Relaxed crystal structures

GdNiSb2 (P4/nmm), relaxed in r2SCAN:
{"group": "P4/nmm", "origin": 2, "cell": {"a": 4.343, "c": 9.586}, "sites": [["Gd", "2c", 0.25, 0.25, 0.2388], ["Ni", "2a", 0.75, 0.25, 0], ["Sb", "2b", 0.75, 0.25, 0.5], ["Sb", "2c", 0.25, 0.25, 0.8646]]}
